Relaxed structures from a DFT study of a Si vacancy near the interface of Si4O5N2 on Si(001)

They can include metastable forms and reference structures, such as a clean host or a free molecule. Learned potentials proposed many of the starting structures, and made any amorphous part.

A periodic cell (H6N22O54Si153), relaxed in r2SCAN:
235
Lattice="11.5491 0 0 0 11.5491 0 -0.5436 -0.5228 28.8671" pbc="T T T"
O 10.88 7.281 0.165
O 3.276 11.4 0.342
O 0.409 11.426 0.371
Si 10.309 11.447 0.524
Si 9.31 3.849 0.568
O 5.304 6.225 0.746
Si 4.906 11.315 0.687
Si 2.22 3.523 0.768
Si 4.501 7.628 0.809
Si 5.179 3.355 0.878
Si 9.437 7.439 1.006
Si 2.204 7.568 1.027
Si 1.851 11.369 1.196
Si 9.654 1.828 1.813
Si 9.448 9.591 1.917
Si 5.49 5.292 2.111
Si 1.773 5.509 2.062
Si 5.565 1.516 2.155
Si 9.379 5.515 2.234
O 5.088 8.232 2.211
Si 1.757 9.41 2.414
Si 2.045 1.744 2.469
Si 5.272 9.839 2.541
Si 7.683 1.785 3.226
Si 11.443 1.837 3.433
Si 11.387 5.54 3.45
Si 7.51 9.698 3.375
Si 3.632 5.582 3.527
Si 7.412 5.625 3.458
Si 11.228 9.427 3.459
Si 4.032 1.544 3.942
Si 3.328 9.822 4.116
Si 7.455 7.657 4.695
Si 11.354 11.39 4.734
Si 7.597 0.005 4.767
Si 7.535 3.674 4.754
Si 11.311 7.491 4.802
Si 3.769 3.684 4.923
Si 11.408 3.68 4.868
Si 3.601 7.563 4.891
Si 5.483 0.18 5.855
Si 1.876 11.113 5.852
Si 9.366 7.546 6.119
Si 5.577 7.649 6.143
Si 9.482 -0.099 6.163
Si 1.799 3.602 6.204
Si 9.448 3.703 6.168
Si 5.684 3.786 6.237
Si 1.673 7.441 6.209
Si 5.487 9.693 7.321
Si 1.875 1.555 7.355
Si 5.65 1.825 7.516
Si 9.498 1.783 7.543
Si 9.415 5.642 7.524
Si 5.649 5.735 7.544
Si 1.673 9.419 7.472
Si 9.403 9.497 7.473
Si 1.739 5.535 7.571
Si -0.06 1.681 8.801
Si 3.706 1.733 8.835
Si 3.623 9.523 8.786
Si 7.433 9.583 8.77
Si 7.558 1.767 8.883
Si 3.696 5.643 8.892
Si 11.353 5.604 8.903
Si 7.531 5.673 8.929
Si 11.329 9.489 8.851
Si 3.66 -0.164 10.231
Si -0.126 3.619 10.188
Si 3.684 3.661 10.196
Si 7.519 3.693 10.22
Si -0.17 7.585 10.221
Si 3.661 7.626 10.197
Si 7.492 7.661 10.192
Si -0.161 -0.173 10.263
Si 7.511 -0.139 10.268
Si 9.466 3.612 11.527
Si 1.771 -0.168 11.648
Si 5.561 -0.157 11.622
Si 9.457 -0.15 11.625
Si 1.78 3.654 11.586
Si 5.596 3.673 11.578
Si 1.75 7.582 11.609
Si 9.444 7.641 11.551
Si 5.575 7.675 11.567
Si 9.488 5.613 12.743
Si 5.537 5.694 12.793
Si 1.76 5.595 12.907
Si 1.75 1.758 13.023
Si 5.563 1.758 12.985
Si 9.442 1.76 13.01
Si 9.455 9.505 13.033
Si 1.805 9.473 13.054
Si 5.616 9.53 13.079
Si 7.529 5.757 13.977
Si -0.218 5.456 14.191
Si 3.697 5.676 14.268
Si -0.184 1.715 14.404
Si 7.484 1.721 14.35
Si 3.675 1.815 14.41
Si -0.154 9.431 14.377
Si 3.717 9.467 14.503
Si 7.563 9.625 14.482
Si 7.339 3.858 15.252
Si -0.124 7.366 15.501
Si 7.546 7.533 15.538
Si 3.616 3.814 15.719
Si -0.185 -0.221 15.795
Si 3.737 -0.094 15.8
Si -0.263 3.627 15.793
Si 3.742 7.474 15.842
Si 7.624 -0.014 16.041
Si 9.069 3.858 16.728
Si 5.634 4.445 16.77
Si 9.491 7.077 16.757
Si 5.796 6.799 16.913
Si 1.691 6.881 16.905
Si 1.75 0.178 17.015
H 1.734 1.677 17.033
Si 1.708 4.371 17.048
Si 5.58 -0.036 17.303
N 9.284 5.424 17.403
Si 9.685 -0.03 17.479
O 8.306 2.756 17.76
O 1.379 7.844 18.211
O 5.36 10.114 18.2
O 6.05 3.953 18.32
N 5.654 1.343 18.433
N 9.764 7.631 18.4
O 1.981 3.706 18.539
O 6.307 6.986 18.471
O 9.485 10.233 18.453
O 10.234 1.114 18.559
Si 6.907 2.599 18.597
Si 9.689 6.005 18.94
Si 1.846 -0.055 19.356
Si 9.391 8.935 19.413
O 11.119 5.441 19.459
Si 4.43 9.941 19.546
N 3.562 -0.102 19.617
O 3.419 8.665 19.555
Si 1.809 8.371 19.673
Si 4.543 1.322 19.8
Si 7.133 7.073 19.867
N 1.048 1.484 19.951
Si 1.922 3.039 20.025
N 7.802 8.672 20.009
N 1.189 9.986 20.047
Si 10.872 1.314 20.059
O 7.411 2.325 20.104
N 8.476 5.931 20.123
N 3.482 2.524 20.581
O 1.351 7.1 20.665
O 7.566 -0.295 20.812
Si 0.435 5.703 20.814
O 10.378 9.017 20.754
O 5.417 9.711 20.806
O 10.626 -0.015 20.942
O 10.163 2.492 20.932
H 6.125 6.85 20.906
O 1.317 4.296 20.964
Si 7.021 9.75 21.069
Si 7.058 1.194 21.238
Si -0.088 10.175 21.189
N 5.375 1.167 21.353
Si 8.999 5.658 21.735
N 10.74 5.881 22.032
H 2.907 0.516 22.101
Si 3.885 1.608 22.09
O 8.626 4.163 22.229
Si 9.262 2.683 22.293
O 8.005 1.659 22.465
O 8.068 6.698 22.565
O 7.316 9.277 22.605
O 0.566 10.317 22.682
Si 7.216 7.832 23.336
O 5.622 7.475 23.413
O 10.168 2.486 23.614
O 3.954 2.026 23.671
Si 10.948 6.178 23.722
H 1.191 4.691 23.773
O 10.801 7.766 24.065
Si 1.017 10.863 24.173
H 7.043 4.396 24.326
N 0.838 5.462 24.327
O 2.52 -0.084 24.401
O 3.223 8.128 24.4
O 9.63 5.557 24.461
O 0.046 0.534 24.581
Si 4.697 7.535 24.743
Si 3.585 1.026 24.947
N 7.82 7.762 24.94
Si 10.514 1.663 24.962
N 7.082 4.959 25.164
N 0.878 9.483 25.179
Si 8.362 6.09 25.325
O 4.574 6.032 25.387
Si 10.899 8.748 25.361
O 4.914 0.259 25.469
O 9.782 9.908 25.458
O 9.225 0.926 25.618
Si 2.189 8.494 25.615
N 5.367 8.609 25.916
O -0.441 2.716 26.031
Si 1.327 5.529 25.984
Si 7.057 8.837 26.077
N 7.269 10.562 26.076
O 3.035 1.935 26.173
Si 5.711 5.147 26.171
O 1.801 7.051 26.246
Si 8.906 11.024 26.265
O 2.449 4.437 26.399
Si 5.927 -0.07 26.713
O 10.868 7.865 26.71
N 5.081 3.681 26.824
O 2.947 9.315 26.775
N 8.845 6.13 26.95
Si 3.391 3.283 27.041
N 0.003 5.215 27.049
O 6.478 1.319 27.348
Si 4.461 9.11 27.278
Si -0.369 3.567 27.403
O 6.264 6.048 27.411
Si 10.436 6.471 27.434
O 7.478 8.373 27.581
O 9.262 11.03 27.849
Si 6.06 2.772 27.972
Si 7.606 6.776 27.958
N 5.09 10.571 27.954
O 9.832 3.577 28.252
O 0.663 2.778 28.373
O 4.465 8.007 28.447
O 7.401 3.467 28.54
H 1.119 7.345 28.561
N 3.176 3.028 28.768

A periodic cell (H6N22O54Si153, charge -1, net moment 1 μB), relaxed in r2SCAN:
235
Lattice="11.5491 0 0 0 11.5491 0 -0.5436 -0.5228 28.8671" pbc="T T T"
O 10.885 7.258 0.163
O 3.291 11.284 0.412
O 0.437 11.162 0.461
Si 10.341 11.336 0.548
Si 2.209 3.56 0.636
Si 9.321 3.813 0.566
Si 4.931 11.376 0.713
Si 5.247 3.486 0.815
O 5.424 6.43 0.884
Si 4.489 7.751 0.918
Si 9.451 7.399 1.023
Si 2.194 7.634 1.113
Si 1.883 11.232 1.305
Si 9.596 1.754 1.8
Si 1.762 5.504 2.003
Si 9.519 9.528 1.967
Si 5.533 1.641 2.078
Si 5.509 5.354 2.142
Si 1.872 1.815 2.217
Si 9.366 5.467 2.244
O 4.952 8.434 2.333
Si 5.347 10.002 2.634
Si 1.995 9.331 2.748
Si 7.623 1.709 3.254
Si 11.388 1.833 3.398
Si 11.391 5.524 3.433
Si 7.581 9.641 3.385
Si 3.598 5.542 3.518
Si 7.421 5.58 3.498
Si 11.34 9.403 3.49
Si 3.755 1.698 3.592
Si 3.913 11.09 4.495
Si 3.487 7.615 4.678
Si 7.438 7.616 4.716
Si 11.425 11.392 4.74
Si 7.67 -0.086 4.813
Si 7.518 3.606 4.762
Si 11.29 7.466 4.814
Si 3.696 3.642 4.892
Si 11.384 3.662 4.853
Si 1.914 11.244 5.946
Si 5.47 7.576 6.042
Si 9.351 7.51 6.133
Si 5.66 11.382 6.076
Si 1.759 3.61 6.214
Si 5.633 3.654 6.196
Si 9.433 3.664 6.171
Si 1.685 7.45 6.158
Si 9.56 11.426 6.176
Si 1.824 1.603 7.432
Si 1.734 9.426 7.437
Si 5.616 1.704 7.508
Si 9.402 5.603 7.529
Si 5.606 5.651 7.467
Si 5.603 9.464 7.461
Si 9.453 9.459 7.486
Si 9.489 1.753 7.561
Si 1.73 5.558 7.551
Si -0.158 9.462 8.84
Si 3.652 9.462 8.808
Si 7.519 9.459 8.847
Si -0.092 1.687 8.852
Si 3.694 1.697 8.859
Si 7.531 1.709 8.88
Si 3.69 5.6 8.873
Si 7.491 5.61 8.894
Si 11.349 5.585 8.899
Si -0.14 3.617 10.215
Si 3.687 3.632 10.202
Si 7.507 3.643 10.211
Si -0.154 7.56 10.221
Si 3.665 7.569 10.208
Si 7.528 7.557 10.232
Si 3.662 11.338 10.239
Si -0.157 11.345 10.268
Si 7.516 11.351 10.273
Si 9.449 3.586 11.535
Si 5.564 -0.194 11.627
Si 9.46 -0.189 11.631
Si 1.781 3.625 11.592
Si 5.596 3.645 11.584
Si 1.756 7.535 11.619
Si 5.585 7.631 11.572
Si 9.472 7.58 11.574
Si 1.771 -0.204 11.655
Si 9.497 5.568 12.771
Si 5.542 5.66 12.807
Si 1.762 5.558 12.923
Si 1.749 1.727 13.026
Si 5.561 1.726 12.986
Si 9.441 1.726 13.011
Si 9.453 9.465 13.036
Si 1.805 9.434 13.055
Si 5.617 9.493 13.082
Si 7.533 5.735 13.99
Si -0.212 5.414 14.211
Si 3.699 5.646 14.277
Si -0.187 1.687 14.408
Si 7.483 1.696 14.351
Si 3.673 1.787 14.412
Si -0.154 9.396 14.377
Si 3.715 9.437 14.504
Si 7.561 9.596 14.485
Si 7.338 3.833 15.258
Si -0.127 7.335 15.507
Si 7.542 7.511 15.549
Si 3.611 3.785 15.725
Si -0.187 -0.254 15.791
Si 3.732 -0.123 15.802
Si -0.265 3.593 15.809
Si 3.737 7.449 15.847
Si 7.619 -0.04 16.04
Si 9.065 3.837 16.736
Si 5.626 4.427 16.767
Si 9.487 7.056 16.764
Si 5.789 6.779 16.919
Si 1.687 6.862 16.912
Si 1.743 0.153 17.015
H 1.728 1.652 17.036
Si 1.702 4.351 17.05
Si 5.574 -0.058 17.302
N 9.273 5.404 17.415
Si 9.681 -0.054 17.468
O 8.297 2.736 17.768
O 1.377 7.832 18.216
O 5.353 10.098 18.21
O 6.037 3.94 18.321
N 5.642 1.327 18.429
N 9.761 7.614 18.408
O 10.232 1.098 18.54
O 1.973 3.696 18.546
O 6.293 6.967 18.48
O 9.488 10.216 18.454
Si 6.893 2.586 18.593
Si 9.677 5.989 18.949
Si 1.834 -0.068 19.357
Si 9.388 8.922 19.416
O 11.107 5.423 19.465
N 3.55 -0.116 19.62
O 3.41 8.655 19.572
Si 4.422 9.929 19.555
Si 1.799 8.36 19.68
Si 4.529 1.309 19.794
Si 7.122 7.066 19.873
Si 10.856 1.306 20.043
N 1.034 1.474 19.951
Si 1.91 3.028 20.027
N 7.794 8.665 20.006
O 7.387 2.326 20.105
N 8.464 5.927 20.134
N 1.177 9.975 20.058
N 3.471 2.513 20.576
O 1.342 7.088 20.669
O 7.556 -0.295 20.789
Si 0.423 5.693 20.818
O 10.367 9.013 20.765
O 5.413 9.701 20.814
O 10.605 -0.019 20.93
O 10.132 2.489 20.898
H 6.117 6.85 20.916
O 1.304 4.284 20.971
Si 7.02 9.748 21.064
Si 7.038 1.186 21.228
Si -0.103 10.178 21.197
N 5.359 1.148 21.346
Si 8.988 5.665 21.747
N 10.729 5.888 22.031
H 2.891 0.513 22.1
Si 3.873 1.6 22.083
O 8.616 4.165 22.231
Si 9.239 2.676 22.266
O 7.98 1.658 22.453
O 8.058 6.711 22.575
O 7.341 9.297 22.6
O 0.545 10.354 22.69
Si 7.223 7.861 23.35
O 5.622 7.54 23.423
O 10.154 2.447 23.568
O 3.957 2.032 23.656
Si 10.951 6.202 23.716
H 1.212 4.735 23.752
O 10.806 7.79 24.056
Si 1.008 10.893 24.184
H 7.06 4.423 24.307
N 0.853 5.503 24.302
O 2.516 -0.064 24.398
O 3.227 8.182 24.405
O 9.634 5.584 24.456
O 0.051 0.568 24.616
Si 4.698 7.586 24.756
Si 3.593 1.04 24.941
Si 10.477 1.674 24.949
N 7.821 7.788 24.954
N 7.086 5 25.135
N 0.874 9.511 25.182
Si 8.369 6.115 25.326
O 4.577 6.072 25.366
Si 10.898 8.768 25.357
O 9.777 9.925 25.428
O 4.921 0.264 25.451
O 9.209 0.924 25.624
Si 2.192 8.535 25.624
O 10.986 2.803 25.972
Si 1.34 5.568 25.963
N 5.362 8.63 25.956
Si 5.715 5.183 26.141
Si 7.054 8.848 26.11
N 7.276 10.571 26.108
O 3.047 1.962 26.153
O 1.802 7.089 26.243
O 2.475 4.478 26.334
Si 8.918 11.019 26.285
Si 5.927 -0.046 26.713
O 10.852 7.895 26.709
N 5.1 3.705 26.753
O 2.945 9.354 26.782
Si 3.408 3.325 27.002
N 0.006 5.256 27.008
N 8.847 6.135 26.95
O 6.479 1.352 27.312
Si 4.45 9.155 27.316
Si -0.365 3.61 27.353
O 6.259 6.063 27.4
Si 10.438 6.493 27.43
O 7.488 8.372 27.603
Si 6.103 2.827 27.912
O 9.344 10.99 27.851
Si 7.607 6.771 27.975
N 5.081 10.626 27.957
O 0.795 2.813 28.134
O 7.504 3.468 28.405
O 9.968 3.588 28.382
O 4.451 8.106 28.528
N 3.222 3.117 28.729
H 1.109 7.484 28.659

A periodic cell (H6N22O54Si153, charge -2), relaxed in r2SCAN:
235
Lattice="11.5491 0 0 0 11.5491 0 -0.5436 -0.5228 28.8671" pbc="T T T"
O 10.936 7.191 0.159
O 0.575 11.072 0.494
O 3.396 11.249 0.451
Si 10.474 11.294 0.54
Si 9.325 3.786 0.555
Si 5.067 11.298 0.624
Si 2.168 3.486 0.74
O 5.288 6.23 0.811
Si 4.51 7.649 0.86
Si 5.141 3.27 0.961
Si 9.51 7.382 1.027
Si 2.215 7.585 1.11
Si 2.009 11.168 1.371
Si 9.659 1.741 1.724
Si 1.732 5.471 2.016
Si 9.664 9.507 1.957
Si 5.446 5.246 2.145
Si 5.672 1.387 2.172
Si 9.376 5.45 2.232
O 5.119 8.324 2.23
Si 1.836 1.725 2.344
Si 5.632 9.884 2.368
Si 2.098 9.207 2.807
Si 7.76 1.727 3.192
Si 7.753 9.635 3.341
Si 11.315 1.862 3.38
Si 7.396 5.583 3.441
Si 3.544 5.476 3.533
Si 11.373 5.551 3.454
Si 11.43 9.429 3.532
Si 4.73 -0.039 3.844
Si 3.015 1.358 4.314
Si 3.417 7.643 4.576
Si 7.499 3.623 4.726
Si 7.45 7.628 4.664
Si 11.347 11.461 4.742
Si 7.804 -0.057 4.763
Si 11.264 7.503 4.832
Si 11.344 3.693 4.864
Si 3.579 3.583 4.98
Si 5.443 7.652 5.939
Si 5.788 -0.08 5.952
Si 1.732 0.159 6.003
Si 5.597 3.697 6.15
Si 1.67 7.612 6.137
Si 9.317 7.553 6.132
Si 9.571 -0.091 6.211
Si 9.385 3.72 6.167
Si 1.666 3.791 6.298
Si 5.592 9.55 7.348
Si 1.781 9.662 7.319
Si 5.578 1.754 7.447
Si 5.56 5.724 7.385
Si 9.372 5.659 7.526
Si 9.449 9.498 7.483
Si 9.434 1.816 7.559
Si 1.652 1.853 7.6
Si 1.692 5.749 7.573
Si 3.66 9.573 8.743
Si 3.655 1.782 8.836
Si 3.676 5.692 8.848
Si 7.487 9.528 8.794
Si -0.123 9.578 8.779
Si 7.468 1.765 8.859
Si 7.437 5.675 8.857
Si 11.307 5.704 8.915
Si 11.321 1.826 8.964
Si 3.645 -0.129 10.215
Si 7.481 -0.143 10.25
Si 3.672 3.718 10.184
Si 7.464 3.711 10.186
Si 7.493 7.628 10.193
Si -0.158 7.685 10.205
Si 3.654 7.666 10.165
Si 11.354 -0.129 10.275
Si 11.35 3.759 10.271
Si 9.384 3.68 11.549
Si 5.564 7.705 11.546
Si 9.442 7.675 11.533
Si 1.752 -0.14 11.635
Si 5.539 -0.13 11.614
Si 9.42 -0.136 11.625
Si 1.763 3.699 11.582
Si 5.57 3.719 11.574
Si 1.753 7.612 11.591
Si 5.522 5.734 12.79
Si 9.458 5.669 12.757
Si 1.754 5.633 12.906
Si 1.74 1.788 13.01
Si 5.544 1.791 12.97
Si 9.42 1.79 12.997
Si 1.792 9.497 13.038
Si 9.419 9.525 13.034
Si 5.597 9.555 13.069
Si 7.504 5.813 13.995
Si -0.231 5.477 14.185
Si 7.465 1.753 14.343
Si 3.687 5.706 14.273
Si -0.201 1.732 14.391
Si 3.664 1.839 14.404
Si -0.172 9.446 14.361
Si 3.697 9.483 14.496
Si 7.536 9.646 14.489
Si 7.324 3.892 15.249
Si -0.142 7.386 15.495
Si 7.516 7.567 15.568
Si 3.607 3.834 15.715
Si -0.204 -0.21 15.782
Si 3.727 -0.077 15.788
Si -0.271 3.645 15.781
Si 3.727 7.497 15.851
Si 7.611 0.005 16.027
Si 9.061 3.874 16.715
Si 5.623 4.463 16.774
Si 9.476 7.1 16.753
Si 5.775 6.81 16.93
Si 1.674 6.889 16.891
Si 1.735 0.185 16.999
Si 1.694 4.389 17.03
H 1.71 1.681 17.054
Si 5.573 -0.03 17.285
N 9.276 5.439 17.4
Si 9.669 -0.027 17.467
O 8.305 2.774 17.765
O 1.36 7.844 18.211
O 5.363 10.123 18.201
O 6.04 3.956 18.327
N 5.647 1.346 18.428
N 9.762 7.638 18.409
O 1.971 3.715 18.528
O 6.286 6.985 18.499
O 9.469 10.243 18.461
O 10.223 1.108 18.563
Si 6.902 2.603 18.588
Si 9.691 6.009 18.931
Si 1.841 -0.057 19.334
Si 9.387 8.941 19.415
O 11.12 5.442 19.454
O 3.414 8.665 19.549
Si 4.427 9.94 19.537
N 3.556 -0.105 19.615
Si 1.804 8.37 19.663
Si 4.537 1.32 19.786
N 1.045 1.485 19.943
Si 7.137 7.062 19.876
Si 1.919 3.039 20.004
N 7.803 8.663 20.024
N 1.187 9.985 20.04
Si 10.871 1.31 20.051
O 7.405 2.309 20.097
N 8.483 5.92 20.124
N 3.477 2.524 20.568
O 1.351 7.099 20.665
O 7.556 -0.311 20.831
Si 0.44 5.697 20.805
O 10.374 9.024 20.761
O 5.407 9.7 20.805
O 10.154 2.486 20.921
H 6.145 6.835 20.93
O 10.637 -0.01 20.956
O 1.323 4.292 20.958
Si 7.009 9.732 21.079
Si 7.044 1.184 21.23
Si -0.081 10.175 21.187
N 5.362 1.159 21.346
Si 9.013 5.637 21.729
N 10.751 5.849 22.03
H 2.884 0.523 22.089
Si 3.871 1.607 22.074
O 8.633 4.147 22.235
Si 9.256 2.659 22.283
O 7.986 1.653 22.459
O 8.096 6.681 22.568
O 7.293 9.248 22.616
O 0.588 10.302 22.677
Si 7.231 7.798 23.344
O 5.648 7.396 23.422
O 10.167 2.417 23.59
O 3.944 2.024 23.656
Si 10.966 6.122 23.722
H 1.218 4.642 23.752
O 10.84 7.711 24.061
Si 1.056 10.831 24.169
N 0.86 5.403 24.315
O 2.564 -0.12 24.397
H 7.039 4.365 24.363
O 3.257 8.058 24.395
O 9.642 5.517 24.465
O 0.092 0.508 24.583
Si 4.731 7.472 24.757
Si 3.628 1.003 24.933
Si 10.536 1.621 24.949
N 7.846 7.729 24.943
N 7.099 4.922 25.204
N 0.917 9.437 25.156
Si 8.38 6.056 25.338
Si 10.938 8.703 25.347
O 4.996 0.26 25.391
O 4.603 5.984 25.43
O 9.823 9.864 25.401
O 9.277 0.872 25.642
Si 2.218 8.438 25.603
N 5.401 8.566 25.904
O -0.438 2.716 25.975
Si 1.352 5.474 25.976
Si 7.088 8.804 26.087
N 7.338 10.529 26.091
O 3.088 1.882 26.182
Si 5.737 5.104 26.235
O 1.819 6.998 26.234
Si 8.988 10.957 26.283
O 2.467 4.378 26.397
Si 5.976 -0.087 26.666
O 10.896 7.84 26.708
O 2.97 9.264 26.754
N 5.089 3.65 26.889
N 0.017 5.18 27.019
N 8.871 6.115 26.954
Si 3.403 3.232 27.077
O 6.495 1.294 27.341
Si 4.483 9.068 27.263
Si -0.378 3.538 27.367
Si 10.469 6.438 27.428
O 6.3 6.018 27.458
O 7.501 8.347 27.59
O 9.473 10.901 27.832
N 5.109 10.55 27.852
Si 6.049 2.712 28.041
Si 7.648 6.756 27.991
O 9.817 3.541 28.204
O 0.671 2.735 28.292
O 4.48 7.983 28.45
O 7.391 3.434 28.563
H 1.122 7.513 28.684
N 3.163 2.96 28.793

A periodic cell (H6N22O54Si153, charge -4), relaxed in r2SCAN:
235
Lattice="11.5491 0 0 0 11.5491 0 -0.5436 -0.5228 28.8671" pbc="T T T"
O 10.895 7.258 0.159
O 0.418 11.308 0.296
O 3.291 11.371 0.325
Si 10.329 11.394 0.525
Si 9.313 3.825 0.579
Si 2.212 3.661 0.682
Si 4.927 11.358 0.697
O 5.305 6.325 0.804
Si 5.232 3.437 0.855
Si 4.505 7.732 0.879
Si 9.469 7.43 1.038
Si 2.238 7.786 1.226
Si 1.846 11.376 1.175
Si 9.575 1.77 1.814
Si 9.575 9.561 1.971
Si 5.499 1.585 2.11
Si 5.488 5.336 2.136
Si 1.811 5.612 2.059
Si 1.868 1.89 2.211
Si 9.386 5.488 2.246
O 5.126 8.362 2.24
Si 5.385 9.958 2.582
Si 2.019 9.639 2.713
Si 7.597 1.699 3.259
Si 11.385 1.84 3.398
Si 11.414 5.55 3.445
Si 7.615 9.649 3.362
Si 7.421 5.589 3.476
Si 11.388 9.458 3.501
Si 3.708 1.56 3.628
Si 3.641 5.556 3.594
Si 3.734 10.801 4.334
Si 7.481 7.613 4.72
Si 7.503 3.607 4.752
Si 11.37 7.495 4.819
Si 3.649 7.647 4.764
Si 7.618 11.448 4.82
Si 11.39 11.418 4.779
Si 3.695 3.568 4.872
Si 11.387 3.671 4.855
Si 1.884 11.237 5.967
Si 5.541 11.3 5.986
Si 5.559 7.498 6.125
Si 9.408 7.513 6.123
Si 1.767 3.592 6.216
Si 5.625 3.603 6.198
Si 9.426 3.663 6.161
Si 1.777 7.44 6.164
Si 9.512 11.424 6.182
Si 1.804 1.589 7.443
Si 5.596 1.62 7.461
Si 1.74 5.543 7.548
Si 5.647 5.577 7.502
Si 9.425 5.598 7.521
Si 1.731 9.412 7.452
Si 5.617 9.444 7.46
Si 9.46 9.453 7.489
Si 9.473 1.75 7.56
Si 3.692 1.677 8.848
Si 3.662 9.443 8.81
Si -0.109 1.682 8.861
Si 7.506 1.677 8.863
Si 3.702 5.574 8.877
Si 7.526 5.573 8.914
Si 11.364 5.563 8.905
Si -0.157 9.443 8.854
Si 7.526 9.447 8.852
Si -0.146 3.603 10.234
Si 3.689 3.604 10.204
Si 7.513 3.605 10.219
Si -0.157 7.538 10.231
Si 3.668 7.544 10.209
Si 7.533 7.539 10.235
Si 3.665 11.322 10.241
Si -0.163 11.337 10.277
Si 7.524 11.332 10.281
Si 5.565 -0.21 11.628
Si 9.461 -0.201 11.646
Si 1.782 3.607 11.593
Si 5.597 3.63 11.582
Si 9.447 3.569 11.553
Si 1.762 7.518 11.611
Si 5.586 7.614 11.566
Si 9.471 7.565 11.582
Si 1.774 11.336 11.654
Si 5.542 5.643 12.805
Si 9.489 5.554 12.782
Si 1.758 5.546 12.917
Si 1.752 1.714 13.034
Si 5.558 1.713 12.986
Si 9.442 1.712 13.031
Si 1.807 9.418 13.043
Si 5.612 9.477 13.08
Si 9.448 9.451 13.051
Si 7.523 5.726 14.005
Si -0.208 5.412 14.22
Si 3.697 5.64 14.279
Si -0.185 1.687 14.426
Si 7.478 1.693 14.365
Si 3.68 1.786 14.421
Si -0.147 9.388 14.382
Si 3.706 9.427 14.506
Si 7.551 9.584 14.503
Si 7.324 3.829 15.277
Si -0.132 7.33 15.514
Si 7.516 7.498 15.557
Si 3.613 3.781 15.734
Si -0.201 -0.261 15.797
Si 3.734 -0.129 15.803
Si -0.26 3.602 15.819
Si 3.722 7.442 15.851
Si 7.626 -0.059 16.04
Si 9.068 3.841 16.734
Si 5.622 4.429 16.779
Si 9.474 7.074 16.75
Si 5.774 6.767 16.916
Si 1.677 6.851 16.904
Si 1.738 0.157 17.01
Si 1.697 4.371 17.034
H 1.711 1.653 17.069
Si 5.583 -0.061 17.295
N 9.266 5.413 17.417
Si 9.677 -0.042 17.463
O 8.306 2.757 17.803
O 1.372 7.844 18.217
O 5.359 10.105 18.234
O 6.024 3.937 18.348
N 5.653 1.32 18.447
N 9.756 7.624 18.415
O 1.968 3.711 18.548
O 6.282 6.977 18.491
O 9.493 10.243 18.488
O 10.229 1.104 18.563
Si 6.894 2.593 18.601
Si 9.675 5.998 18.938
Si 1.833 -0.061 19.344
Si 9.389 8.932 19.416
O 11.098 5.428 19.478
N 3.547 -0.11 19.64
O 3.407 8.662 19.596
Si 4.42 9.936 19.563
Si 1.794 8.368 19.672
Si 4.533 1.311 19.795
Si 7.123 7.073 19.866
Si 10.861 1.313 20.05
N 1.037 1.483 19.963
Si 1.91 3.038 20.017
N 7.795 8.673 20.016
O 7.384 2.333 20.123
N 8.466 5.935 20.135
N 1.175 9.983 20.06
N 3.472 2.522 20.577
O 1.34 7.096 20.676
O 7.553 -0.29 20.817
Si 0.424 5.7 20.816
O 10.364 9.022 20.777
O 5.408 9.708 20.83
O 10.139 2.496 20.914
H 6.132 6.859 20.925
O 10.613 -0.004 20.956
O 1.309 4.294 20.979
Si 7.015 9.751 21.068
Si 7.034 1.195 21.24
Si -0.101 10.185 21.194
N 5.355 1.156 21.362
Si 8.992 5.669 21.739
N 10.732 5.892 22.038
H 2.884 0.525 22.105
Si 3.863 1.614 22.08
O 8.617 4.172 22.234
Si 9.241 2.684 22.272
O 7.981 1.666 22.466
O 8.065 6.708 22.578
O 7.327 9.292 22.607
O 0.553 10.351 22.69
Si 7.217 7.851 23.343
O 5.619 7.51 23.411
O 10.155 2.469 23.579
O 3.931 2.059 23.652
H 1.248 4.78 23.737
Si 10.949 6.205 23.722
O 10.797 7.794 24.062
Si 1.008 10.898 24.181
H 7.06 4.424 24.32
N 0.855 5.516 24.309
O 2.509 -0.046 24.401
O 3.218 8.151 24.394
O 9.636 5.584 24.465
O 0.042 0.569 24.604
Si 4.697 7.568 24.747
Si 3.582 1.066 24.944
N 7.819 7.788 24.943
Si 10.481 1.684 24.953
N 7.09 4.998 25.149
N 0.875 9.512 25.174
Si 8.368 6.121 25.333
O 4.916 0.29 25.429
O 4.584 6.061 25.371
Si 10.894 8.779 25.36
O 9.779 9.941 25.429
O 9.204 0.936 25.606
Si 2.192 8.533 25.617
N 5.361 8.633 25.917
O 11.016 2.792 25.983
Si 1.34 5.574 25.974
Si 7.047 8.857 26.087
N 7.261 10.579 26.054
O 3.041 1.982 26.158
Si 5.72 5.179 26.165
O 2.477 4.49 26.345
O 1.8 7.097 26.256
Si 8.895 11.033 26.27
Si 5.919 -0.043 26.695
O 10.854 7.912 26.712
O 2.955 9.372 26.746
N 5.098 3.708 26.776
Si 3.405 3.337 27.034
N -0.007 5.267 26.995
N 8.848 6.159 26.951
O 6.478 1.353 27.293
Si 4.457 9.149 27.29
Si -0.37 3.623 27.364
O 6.275 6.079 27.402
Si 10.439 6.507 27.434
O 7.482 8.394 27.581
O 9.253 11.017 27.841
Si 6.088 2.81 27.945
N 5.091 10.611 27.923
Si 7.616 6.799 27.986
O 0.799 2.885 28.17
O 9.927 3.578 28.34
O 7.483 3.473 28.423
O 4.446 8.038 28.438
N 3.22 3.127 28.747
H 1.085 7.605 28.786
